Relaxed structures: P-421m BaSe3(001) on Fd-3m La2Zr2O7(110)

3 cells of BaSe3(001) on 2 of La2Zr2O7(110), with [010] along [1-10]; the film is strained by +4.3% and −1.6% in the plane and −0.5% along its normal. The learned potential PET-MAD placed the film on the substrate, for up to three pairs of terminations. DFT then relaxed up to 6 Å on each side of the interface, with the rest of the substrate held and the rest of the film rigid, and the same atoms of each slab alone.

The strained slab of P-421m BaSe3(001) alone (36 Ba and 108 Se atoms), relaxed in r2SCAN+rVV10:
144
Lattice="7.6252 0 0 0 21.5675 0 0 0 38.4" pbc="T T F"
Se 5.654 1.63 6.778
Se 2.763 6.236 6.775
Se 5.655 8.817 6.779
Se 2.764 13.426 6.777
Se 5.654 16.008 6.779
Se 2.762 20.617 6.776
Se 4.208 0.339 8.158
Se 4.208 7.526 8.158
Se 4.208 14.716 8.159
Ba 0.4 0.344 8.636
Ba 4.21 3.935 8.584
Ba 0.403 7.531 8.635
Ba 4.212 11.124 8.584
Ba 0.402 14.721 8.636
Ba 4.208 18.314 8.584
Se 0.409 3.926 9.417
Se 0.408 11.117 9.416
Se 0.41 18.304 9.416
Se 1.873 2.546 10.671
Se 6.56 5.309 10.656
Se 1.873 9.736 10.669
Se 6.559 12.498 10.658
Se 1.873 16.924 10.671
Se 6.56 19.687 10.655
Se 5.663 1.696 10.903
Se 2.766 6.159 10.904
Se 5.663 8.885 10.903
Se 2.767 13.348 10.904
Se 5.663 16.075 10.903
Se 2.766 20.537 10.904
Se 4.215 0.333 12.229
Se 4.215 7.522 12.229
Se 4.215 14.712 12.229
Ba 0.403 0.323 12.894
Ba 4.211 3.926 12.889
Ba 0.403 7.512 12.894
Ba 4.211 11.116 12.889
Ba 0.403 14.701 12.894
Ba 4.211 18.305 12.889
Se 0.399 3.925 13.626
Se 0.399 11.114 13.626
Se 0.399 18.303 13.626
Se 1.839 2.535 14.937
Se 6.586 5.315 14.937
Se 1.839 9.724 14.937
Se 6.586 12.504 14.937
Se 1.839 16.913 14.937
Se 6.586 19.693 14.937
Se 5.657 1.723 15.051
Se 2.772 6.126 15.053
Se 5.657 8.912 15.051
Se 2.772 13.315 15.053
Se 5.657 16.101 15.051
Se 2.772 20.504 15.053
Se 4.215 0.332 16.36
Se 4.215 7.522 16.36
Se 4.215 14.711 16.36
Ba 0.403 0.323 17.102
Ba 4.211 3.926 17.097
Ba 0.403 7.512 17.102
Ba 4.211 11.116 17.097
Ba 0.403 14.701 17.102
Ba 4.211 18.305 17.097
Se 0.399 3.925 17.835
Se 0.399 11.114 17.835
Se 0.399 18.303 17.835
Se 1.839 2.535 19.146
Se 6.586 5.315 19.145
Se 1.839 9.724 19.146
Se 6.586 12.504 19.145
Se 1.839 16.913 19.146
Se 6.586 19.693 19.145
Se 5.657 1.723 19.259
Se 2.772 6.126 19.262
Se 5.657 8.912 19.259
Se 2.772 13.315 19.262
Se 5.657 16.101 19.259
Se 2.772 20.504 19.262
Se 4.215 0.332 20.569
Se 4.215 7.522 20.569
Se 4.215 14.711 20.569
Ba 0.403 0.323 21.311
Ba 4.211 3.926 21.306
Ba 0.403 7.512 21.311
Ba 4.211 11.116 21.306
Ba 0.403 14.701 21.311
Ba 4.211 18.305 21.306
Se 0.399 3.925 22.043
Se 0.399 11.114 22.043
Se 0.399 18.303 22.043
Se 1.839 2.535 23.354
Se 6.586 5.315 23.354
Se 1.839 9.724 23.354
Se 6.586 12.504 23.354
Se 1.839 16.913 23.354
Se 6.586 19.693 23.354
Se 5.657 1.723 23.468
Se 2.772 6.126 23.47
Se 5.657 8.912 23.468
Se 2.772 13.315 23.47
Se 5.657 16.101 23.468
Se 2.772 20.504 23.47
Se 4.215 0.332 24.777
Se 4.215 7.522 24.777
Se 4.215 14.711 24.777
Ba 0.403 0.323 25.519
Ba 4.211 3.926 25.514
Ba 0.403 7.512 25.519
Ba 4.211 11.116 25.514
Ba 0.403 14.701 25.519
Ba 4.211 18.305 25.514
Se 0.399 3.925 26.252
Se 0.399 11.114 26.252
Se 0.399 18.303 26.252
Se 1.866 2.537 27.535
Se 6.553 5.31 27.531
Se 1.866 9.726 27.535
Se 6.553 12.499 27.531
Se 1.866 16.915 27.535
Se 6.553 19.689 27.531
Se 5.695 1.728 27.711
Se 2.727 6.115 27.715
Se 5.695 8.917 27.711
Se 2.727 13.304 27.715
Se 5.695 16.106 27.711
Se 2.727 20.494 27.715
Se 4.202 0.339 28.936
Se 4.202 7.528 28.936
Se 4.202 14.717 28.936
Ba 0.394 0.322 29.797
Ba 4.202 3.927 29.761
Ba 0.394 7.511 29.797
Ba 4.202 11.116 29.761
Ba 0.394 14.7 29.797
Ba 4.202 18.305 29.761
Se 0.394 3.913 30.274
Se 0.394 11.102 30.274
Se 0.394 18.291 30.274
Se 1.84 2.63 31.656
Se 6.581 5.2 31.657
Se 1.84 9.819 31.656
Se 6.581 12.39 31.657
Se 1.84 17.009 31.656
Se 6.581 19.579 31.657
